Relaxed structures from a DFT study of a stack of amorphous SiO2 on rutile SnO2(101)

They can include metastable forms and reference structures, such as a clean host or a free molecule. Learned potentials proposed many of the starting structures, and made any amorphous part.

A periodic cell (O180Si40Sn50), relaxed in r2SCAN:
270
Lattice="12.4198 0 0 1.6496 10.9909 0 0 0 26.076" pbc="T T T"
O 2.34 5.255 0.033
O 5.019 1.391 0.233
O 7.297 2.316 0.24
O 8.552 7.928 0.319
O 6.002 6.492 0.425
O 2.2 0.203 0.564
Sn 0.317 1.332 0.746
O 10.804 8.8 0.713
O 13.892 10.326 0.819
Sn 1.179 6.438 1.073
Sn 10.155 6.897 1.246
Sn 6.649 8.199 1.174
Sn 6.748 0.492 1.25
Sn 3.263 1.744 1.31
Sn 8.517 3.717 1.295
Sn 5.072 5.038 1.282
Sn 3.247 9.396 1.253
Sn 11.974 10.379 1.324
O 10.907 1.276 1.856
O 3.844 3.521 2.065
O 6.679 4.131 2.119
O 8.983 5.525 2.095
O 11.88 6.342 2.057
O 2.035 7.901 2.062
O 4.849 8.575 2.122
O 7.302 9.994 2.093
O 10.142 10.881 2.153
O 1.334 2.016 2.312
O 1.59 5.204 2.924
O 6.209 1.394 3.017
O 8.682 2.742 3.015
O 11.402 3.675 3.042
O 4.392 5.849 3.03
O 9.698 7.923 3.047
O 3.5 0.756 3.098
O 6.92 7.327 3.083
O 12.203 9.457 3.107
O 2.734 10.145 3.19
Sn 10.517 2.096 3.8
Sn 6.84 3.161 3.92
Sn 3.225 4.349 3.858
Sn 12.186 5.296 3.854
Sn 5.065 7.606 3.919
Sn 1.521 8.684 3.935
Sn 10.328 9.741 3.91
Sn 6.79 10.847 3.921
Sn 1.634 0.965 4.003
Sn 8.58 6.477 3.95
O 9.339 0.558 4.697
O 12.129 1.196 4.729
O 4.959 3.467 4.709
O 7.453 4.954 4.747
O 10.303 5.697 4.742
O 12.776 7.15 4.699
O 3.187 7.818 4.74
O 8.475 10.014 4.743
O 2.183 2.81 4.769
O 5.633 9.382 4.781
O 4.635 0.718 5.738
O 7.079 2.235 5.72
O 9.924 2.904 5.663
O 12.419 4.462 5.732
O 2.805 5.146 5.718
O 5.281 6.653 5.734
O 10.575 8.82 5.735
O 1.827 0.079 5.82
O 8.087 7.308 5.766
O 13.427 9.486 5.763
Sn 8.809 1.399 6.501
Sn 5.193 2.535 6.549
Sn 10.532 4.684 6.505
Sn 12.27 7.958 6.531
Sn 12.348 0.308 6.583
Sn 1.675 3.645 6.583
Sn 6.944 5.797 6.576
Sn 3.411 6.924 6.572
Sn 8.713 9.082 6.589
Sn 5.163 10.211 6.627
O 8.655 4.958 7.346
O 10.474 0.555 7.387
O 0.535 2.111 7.4
O 3.349 2.805 7.436
O 5.796 4.316 7.415
O 11.145 6.47 7.404
O 1.535 7.168 7.406
O 3.992 8.707 7.427
O 6.855 9.366 7.435
O 9.318 10.883 7.365
O 5.442 1.555 8.34
O 8.288 2.212 8.348
O 10.76 3.726 8.311
O 2.977 0.056 8.424
O 1.153 4.478 8.391
O 3.632 5.99 8.389
O 6.478 6.659 8.391
O 8.972 8.168 8.424
O 11.794 8.816 8.385
O 1.82 10.396 8.434
Sn 8.904 4.005 9.125
Sn 7.125 0.708 9.178
Sn 12.462 2.937 9.212
Sn 1.782 6.274 9.245
Sn 10.675 7.321 9.209
Sn 12.35 10.619 9.21
Sn 3.611 1.864 9.256
Sn 5.305 5.199 9.252
Sn 7.082 8.425 9.268
Sn 3.505 9.534 9.283
O 7.058 4.399 10
O 9.563 5.779 9.992
O 11.288 1.411 10.063
O 1.736 2.156 10.123
O 2.325 8.068 10.13
O 5.2 8.683 10.074
O 7.739 10.184 10.092
O 10.488 10.881 10.065
O 4.315 3.62 10.164
O 12.354 6.563 10.173
O 3.777 0.777 10.95
O 6.488 1.621 10.892
O 11.813 3.832 10.904
O 2.062 5.2 10.948
O 9.07 3.138 10.967
O 4.791 6.074 11.034
O 7.365 7.431 11.054
O 10.118 8.117 11.107
O 12.556 9.677 11.054
O 2.94 10.38 11.131
Sn 7.136 3.322 11.701
Sn 10.687 2.296 11.801
Sn 9.029 6.542 11.761
Sn 5.432 0.029 11.909
Sn 1.979 1.123 11.914
Sn 12.659 5.441 11.886
Sn 10.707 9.91 11.882
Sn 3.72 4.519 11.966
Sn 5.449 7.842 11.981
Sn 1.77 8.943 11.992
O 12.574 1.735 12.655
O 10.72 5.73 12.744
O 6.237 9.47 12.694
O 9.039 10.805 12.7
O 9.632 0.833 12.808
O 3.21 2.761 12.822
O 5.673 4.218 12.831
O 7.936 5.234 12.769
O 3.503 8.075 12.787
O 1.239 7.042 12.9
O 1.03 4.172 13.188
O 7.784 2.566 13.361
O 5.258 1.221 13.5
O 10.964 3.388 13.534
Si 8.124 1.035 13.577
O 3.386 5.513 13.636
O 5.943 6.828 13.615
O 2.627 0.571 13.711
Si 6.534 5.37 13.696
Si 2.726 6.946 13.735
O 11.038 9.203 13.676
Si 12.55 2.991 13.777
O 13.629 9.63 13.792
Si 3.795 1.669 13.986
Si 10.558 5.124 14.366
Si 12.289 9.432 14.683
O 10.136 6.644 14.93
O 7.909 0.778 15.129
O 9.379 4.287 15.088
O 12.026 4.948 15.13
O 0.429 2.345 15.187
O 6.839 4.943 15.207
O 2.714 7.472 15.25
O 3.876 2.177 15.519
O 12.169 8.157 15.715
O 12.104 10.67 15.723
Si 8.134 4.479 16.083
Si 10.873 7.324 16.2
Si 7.543 1.444 16.57
Si 12.429 2.264 16.742
O 7.843 3.026 16.707
Si 12.515 5.166 16.688
Si 2.714 6.914 16.768
O 5.974 1.218 16.922
O 1.516 5.852 16.868
O 10.919 1.802 17.041
Si 4.612 2.115 16.97
O 4.026 6.026 17.077
O 9.734 8.013 17.113
Si 10.163 0.367 17.154
O 8.462 5.594 17.2
O 1.057 1.207 17.305
O 5.076 3.621 17.348
O 11.409 6.18 17.252
O 12.572 3.732 17.406
O 8.6 0.646 17.507
O 2.594 8.161 17.812
Si 8.836 6.965 17.987
O 3.568 1.527 18.074
Si 4.704 4.986 18.104
O 7.518 7.814 18.312
O 12.412 10.519 18.405
Si 2.083 1.039 18.523
O 5.045 8.276 18.539
O 5.953 5.768 18.785
Si 3.599 8.861 18.897
O 3.705 10.459 18.858
Si 6.209 7.345 19.102
O 3.75 4.545 19.334
O 9.517 6.571 19.39
O 1.493 1.941 19.747
Si 12.449 10.558 20.017
O 3.221 8.468 20.414
O 9.503 0.345 20.608
O 12.106 0.356 20.556
O 12.5 9.049 20.556
O 6.365 7.572 20.691
Si 0.385 1.757 20.931
Si 3.854 4.572 20.938
Si 9.771 6.33 20.95
O 11.687 2.924 21.209
O 9.805 4.755 21.252
O 1.376 6.891 21.334
O 2.512 3.842 21.438
O 3.903 6.102 21.424
O 11.198 6.914 21.369
O 7.953 9.57 21.419
Si 2.912 7.363 21.548
O 5.769 1.236 21.637
O 5.121 3.775 21.609
Si 12.491 7.807 21.576
Si 7.411 8.073 21.808
O 8.636 7.031 21.858
Si 9.314 0.855 22.135
Si 10.46 3.563 22.093
O 9.279 2.461 22.245
O 1.218 1.732 22.333
Si 8.068 10.903 22.332
Si 5.183 2.447 22.544
O 7.963 0.208 22.716
Si 2.277 2.891 22.711
O 10.646 0.4 22.939
O 3.055 7.962 23.021
O 3.681 2.202 23.133
O 12.53 8.341 23.104
O 6.69 8.16 23.258
O 10.877 4.105 23.586
O 4.675 9.864 23.702
O 7.188 10.662 23.664
O 1.734 3.931 23.823
O 6.126 2.484 23.885
O 2.115 10.275 23.878
Si 3.272 9.151 24.082
Si 6.185 9.466 24.112
Si 11.54 0.069 24.226
O 10.304 8.445 24.393
Si 11.955 8.422 24.593
O 11.806 1.409 25.087
O 12.19 10.033 25.091
Si 10.821 4.433 25.178
Si 1.516 4.036 25.395
Si 5.865 2.59 25.471
O 10.333 5.909 25.593
O 12.735 7.421 25.584
O 3.26 8.503 25.562
O 5.103 3.964 25.702
Si 9.543 9.039 25.687
O 6.258 9.312 25.691
O 9.055 10.543 25.696
O 12.363 4.269 25.773
O 1.929 2.601 26.015
O 9.823 3.406 25.97

A periodic cell (O180Si40Sn50), relaxed in HSE06:
270
Lattice="12.4198 0 0 1.6496 10.9909 0 0 0 26.076" pbc="T T T"
O 2.276 5.243 0.044
O 5.001 1.4 0.281
O 7.28 2.305 0.284
O 8.557 7.934 0.37
O 6 6.484 0.476
O 2.184 0.2 0.603
O 10.812 8.795 0.74
Sn 0.306 1.31 0.769
O 13.878 10.317 0.853
Sn 1.163 6.442 1.09
Sn 6.641 8.196 1.192
Sn 6.742 0.487 1.283
Sn 3.24 1.748 1.337
Sn 8.511 3.712 1.327
Sn 5.09 5.027 1.326
Sn 10.15 6.89 1.27
Sn 3.236 9.39 1.268
Sn 11.97 10.37 1.362
O 10.901 1.26 1.884
O 3.827 3.524 2.084
O 8.977 5.52 2.114
O 11.871 6.32 2.068
O 2.02 7.899 2.074
O 4.837 8.563 2.13
O 7.278 10.001 2.105
O 6.684 4.117 2.151
O 10.134 10.859 2.177
O 1.318 1.99 2.332
O 6.217 1.382 3.048
O 8.684 2.741 3.037
O 1.586 5.208 2.955
O 3.495 0.763 3.119
O 11.403 3.664 3.083
O 4.396 5.838 3.055
O 6.917 7.333 3.101
O 9.702 7.91 3.07
O 12.198 9.453 3.136
O 2.731 10.133 3.207
Sn 10.519 2.088 3.822
Sn 6.844 3.152 3.946
Sn 3.219 4.347 3.874
Sn 12.185 5.29 3.87
Sn 5.064 7.605 3.93
Sn 10.325 9.734 3.93
Sn 6.783 10.845 3.935
Sn 1.631 0.956 4.019
Sn 8.578 6.474 3.963
Sn 1.522 8.678 3.952
O 9.334 0.557 4.709
O 12.129 1.182 4.743
O 4.962 3.454 4.719
O 12.772 7.153 4.709
O 3.188 7.807 4.747
O 2.177 2.81 4.777
O 7.45 4.956 4.755
O 10.301 5.686 4.75
O 5.625 9.385 4.786
O 8.47 10 4.75
O 4.64 0.709 5.75
O 7.082 2.237 5.737
O 9.931 2.894 5.68
O 12.422 4.467 5.745
O 2.813 5.137 5.73
O 5.283 6.66 5.742
O 10.576 8.823 5.749
O 1.828 0.078 5.83
O 8.094 7.301 5.775
O 13.434 9.478 5.775
Sn 8.816 1.394 6.51
Sn 10.536 4.683 6.507
Sn 12.275 7.957 6.536
Sn 12.352 0.303 6.592
Sn 5.194 2.532 6.554
Sn 1.677 3.642 6.587
Sn 6.947 5.796 6.579
Sn 3.415 6.921 6.575
Sn 8.714 9.079 6.594
Sn 5.166 10.207 6.632
O 8.659 4.95 7.341
O 10.481 0.544 7.389
O 0.535 2.112 7.4
O 3.351 2.794 7.433
O 5.795 4.32 7.409
O 11.146 6.475 7.401
O 1.541 7.16 7.404
O 3.991 8.709 7.426
O 6.858 9.355 7.431
O 9.316 10.884 7.362
O 5.447 1.561 8.339
O 8.3 2.204 8.349
O 10.766 3.733 8.31
O 2.987 0.048 8.425
O 1.167 4.471 8.39
O 3.64 5.997 8.388
O 6.49 6.654 8.389
O 8.979 8.174 8.424
O 11.807 8.811 8.387
O 1.826 10.399 8.437
Sn 8.912 4.003 9.113
Sn 7.132 0.705 9.169
Sn 3.617 1.863 9.249
Sn 12.47 2.938 9.205
Sn 5.314 5.2 9.241
Sn 1.792 6.274 9.239
Sn 10.685 7.323 9.201
Sn 12.359 10.617 9.208
Sn 7.089 8.425 9.261
Sn 3.512 9.531 9.279
O 7.067 4.389 9.982
O 9.571 5.785 9.973
O 11.293 1.416 10.053
O 1.744 2.149 10.11
O 4.317 3.627 10.145
O 2.33 8.074 10.12
O 5.208 8.678 10.062
O 7.737 10.192 10.074
O 10.497 10.869 10.051
O 12.365 6.554 10.159
O 3.786 0.793 10.942
O 6.504 1.619 10.876
O 11.833 3.829 10.893
O 2.074 5.205 10.937
O 9.085 3.147 10.952
O 4.808 6.073 11.015
O 7.384 7.442 11.04
O 12.569 9.683 11.049
O 10.136 8.113 11.1
O 2.953 10.38 11.125
Sn 7.15 3.317 11.675
Sn 9.042 6.543 11.734
Sn 10.698 2.303 11.783
Sn 5.437 0.032 11.89
Sn 1.986 1.129 11.899
Sn 3.736 4.522 11.942
Sn 12.673 5.441 11.869
Sn 10.717 9.912 11.866
Sn 5.462 7.843 11.963
Sn 1.783 8.945 11.981
O 12.586 1.754 12.637
O 7.955 5.245 12.742
O 10.735 5.736 12.719
O 6.245 9.472 12.658
O 9.049 10.808 12.673
O 9.635 0.845 12.776
O 3.225 2.773 12.805
O 5.697 4.226 12.79
O 3.517 8.077 12.768
O 1.261 7.044 12.873
O 1.029 4.184 13.178
O 7.785 2.562 13.331
O 5.259 1.219 13.473
O 10.968 3.397 13.506
Si 8.131 1.036 13.55
O 3.403 5.517 13.599
O 5.962 6.827 13.583
O 2.632 0.589 13.689
Si 6.554 5.372 13.661
Si 2.741 6.946 13.712
O 11.042 9.235 13.663
Si 12.55 3.004 13.763
O 13.631 9.616 13.778
Si 3.805 1.68 13.965
Si 10.564 5.125 14.336
Si 12.293 9.437 14.672
O 10.142 6.643 14.897
O 7.915 0.784 15.102
O 9.385 4.292 15.058
O 12.024 4.942 15.109
O 0.413 2.346 15.17
O 6.849 4.942 15.17
O 2.735 7.451 15.233
O 3.893 2.175 15.501
O 12.16 8.157 15.69
O 12.121 10.664 15.725
Si 8.139 4.479 16.049
Si 10.868 7.321 16.171
Si 7.548 1.447 16.544
Si 12.432 2.266 16.727
O 7.846 3.028 16.672
Si 12.508 5.168 16.665
O 1.5 5.866 16.849
Si 2.712 6.909 16.756
O 5.982 1.224 16.905
O 10.933 1.79 17.045
Si 4.615 2.111 16.957
O 4.001 6.006 17.098
O 9.729 8.005 17.083
Si 10.167 0.363 17.151
O 8.46 5.591 17.168
O 11.398 6.177 17.222
O 1.074 1.223 17.285
O 5.063 3.615 17.353
O 12.569 3.737 17.383
O 8.603 0.653 17.48
O 2.602 8.165 17.787
Si 8.833 6.958 17.956
O 3.574 1.513 18.056
Si 4.704 4.978 18.117
O 7.518 7.813 18.271
O 12.389 10.518 18.414
Si 2.086 1.041 18.51
O 5.051 8.293 18.511
O 5.953 5.781 18.765
O 3.691 10.461 18.846
Si 3.602 8.862 18.876
Si 6.213 7.358 19.069
O 3.788 4.536 19.37
O 9.502 6.559 19.361
O 1.49 1.945 19.731
Si 12.438 10.571 20.024
O 3.228 8.452 20.388
O 12.082 0.395 20.545
O 9.488 0.34 20.622
O 12.515 9.073 20.585
O 6.378 7.593 20.655
Si 0.382 1.782 20.918
Si 9.768 6.341 20.921
Si 3.865 4.582 20.972
O 11.695 2.954 21.216
O 9.801 4.772 21.247
O 1.375 6.909 21.34
O 11.2 6.928 21.316
O 3.899 6.113 21.447
O 7.945 9.595 21.412
O 2.518 3.855 21.461
Si 2.911 7.378 21.546
Si 12.485 7.814 21.579
O 5.753 1.251 21.668
O 5.122 3.792 21.665
O 8.643 7.061 21.825
Si 7.411 8.092 21.781
Si 9.308 0.862 22.142
Si 10.454 3.58 22.088
O 9.284 2.467 22.228
O 1.22 1.738 22.313
Si 8.06 10.913 22.34
Si 5.171 2.455 22.584
O 7.951 0.229 22.72
Si 2.269 2.893 22.72
O 10.626 0.405 22.964
O 3.053 7.995 23.01
O 12.495 8.311 23.119
O 3.667 2.206 23.152
O 6.677 8.161 23.224
O 10.835 4.12 23.589
O 4.678 9.867 23.724
O 7.193 10.646 23.674
O 1.709 3.906 23.843
O 6.101 2.477 23.93
O 2.107 10.284 23.887
Si 3.268 9.166 24.089
Si 6.188 9.45 24.108
Si 11.523 0.06 24.244
O 10.29 8.444 24.431
Si 11.941 8.412 24.613
O 11.788 1.385 25.124
O 12.191 10.015 25.106
Si 10.783 4.436 25.182
Si 1.469 4.018 25.41
Si 5.853 2.584 25.515
O 10.322 5.911 25.619
O 12.719 7.413 25.604
O 3.247 8.523 25.569
O 5.114 3.968 25.748
Si 9.544 9.039 25.729
O 6.276 9.265 25.68
O 9.05 10.538 25.741
O 12.316 4.235 25.769
O 9.769 3.424 25.969
O 1.893 2.595 26.051
